Relaxed structures: In0.875Ga0.125As0.75P0.25/In0.3125Al0.6875As0.9375P0.0625 on In0.25Al0.75As(001)

Each layer is strained to the substrate's lattice, and an alloy is one quasirandom cell.

Bulk In0.875Ga0.125As0.75P0.25, strained in its (001) plane (12 As, 2 Ga, 14 In and 4 P atoms), relaxed in r2SCAN+rVV10:
32
Lattice="8.1614 0 0 0 8.1614 0 0 0 12.4035" pbc="T T T"
Ga 4.153 4.104 0.775
In 8.1 4.101 0.779
In 4.134 8.143 0.785
In 8.102 8.144 0.792
As 2.145 4.084 2.215
P 6.018 4.074 2.239
As 2.04 0.004 2.313
P 6.114 0.01 2.337
In 6.065 2.064 3.812
In 6.099 6.099 3.767
In 2.097 2.061 3.903
In 2.055 6.104 3.858
P 4.122 2.028 5.437
As 8.123 2.036 5.415
As 4.109 6.13 5.417
As 8.129 6.121 5.389
In 4.149 0.023 6.998
In 4.115 4.052 6.951
In 8.128 4.094 6.991
In 8.087 8.141 7.039
As 2.059 0.009 8.538
As 2.053 4.073 8.513
As 6.107 4.169 8.616
P 6.093 8.063 8.639
In 6.1 2.008 10.07
In 2.07 2.057 10.129
In 2.069 6.107 10.116
Ga 6.093 6.145 10.065
As 8.048 6.13 11.542
As 8.146 2.034 11.639
As 4.196 6.037 11.641
As 4.109 2.133 11.736

A superlattice of the two layers (15 Al, 39 As, 3 Ga, 30 In and 9 P atoms), relaxed in r2SCAN:
96
Lattice="8.1614 0 0 0 8.1614 0 0 0 35.9712" pbc="T T T"
In 4.142 8.141 0.705
In 8.105 0.036 0.813
In 8.115 4.043 0.841
Ga 4.153 4.096 0.768
As 2.168 4.059 2.234
P 6.006 4.051 2.247
As 2.074 0.022 2.284
P 6.089 0.025 2.312
In 6.095 6.104 3.736
In 6.047 2.052 3.819
In 2.06 6.113 3.828
In 2.115 2.046 3.916
As 8.122 2.03 5.399
As 4.11 6.131 5.395
As 8.128 6.123 5.358
P 4.124 2.024 5.455
In 4.113 4.061 6.942
In 4.146 0.01 6.99
In 8.125 4.096 6.969
In 8.089 8.136 7.019
As 2.056 0.009 8.521
As 2.049 4.077 8.498
As 6.107 4.172 8.604
P 6.095 8.063 8.618
Ga 6.089 6.155 10.046
In 6.096 2.004 10.053
In 2.074 2.057 10.112
In 2.069 6.111 10.099
As 8.045 6.14 11.51
As 8.145 2.027 11.616
As 4.194 6.055 11.624
As 4.108 2.119 11.73
Ga 4.156 4.112 13.141
In 8.096 4.109 13.134
In 4.126 8.139 13.212
In 8.103 8.138 13.174
As 2.137 4.104 14.556
P 6.023 4.09 14.596
P 6.134 -0.001 14.744
As 2.014 8.153 14.732
In 2.062 2.102 16.25
In 6.087 2.088 16.165
In 6.117 6.081 16.171
In 2.026 6.07 16.26
P 4.109 2.057 17.726
As 8.117 2.172 17.809
As 8.122 5.993 17.846
As 4.102 6.119 17.786
In 8.117 0.01 19.289
In 4.118 0.069 19.278
In 4.117 4.024 19.304
Al 8.116 4.071 19.347
As 2.044 0.094 20.822
As 1.953 3.99 20.755
As 6.198 4.086 20.896
As 6.108 8.16 20.958
Al 2.027 2.057 22.236
Al 6.131 2.054 22.29
In 2.073 6.106 22.284
Al 6.08 6.111 22.324
As 4.056 2.054 23.641
As 0.024 2.042 23.656
P 4.168 6.115 23.755
As 8.071 6.123 23.755
Al 4.077 4.098 25.042
Al 4.077 8.15 25.043
Al 0.009 0.027 25.07
Al 0.009 4.057 25.069
As 6.128 0.101 26.408
As 6.12 3.979 26.393
As 2.044 4.09 26.462
As 2.035 8.154 26.476
Al 6.137 2.05 27.872
Al 2.026 2.05 27.866
Al 2.019 6.112 27.885
In 6.15 6.112 27.887
As 4.088 2.037 29.188
As 8.153 2.121 29.296
As 3.981 6.127 29.307
As 0.106 6.037 29.415
In 4.084 0.039 30.847
Al 0.002 4.049 30.836
In 4.083 4.043 30.835
In 0.001 0.028 30.897
As 1.946 3.965 32.312
As 6.216 4.086 32.348
As 2.072 0.098 32.465
As 6.092 8.142 32.5
Al 2.05 2.083 33.846
Al 6.122 2.078 33.778
Al 6.084 6.066 33.835
In 2.088 6.063 33.861
As 8.146 2.05 35.149
As 4.11 2.164 35.204
P 4.202 5.988 35.292
As 8.054 6.109 35.258
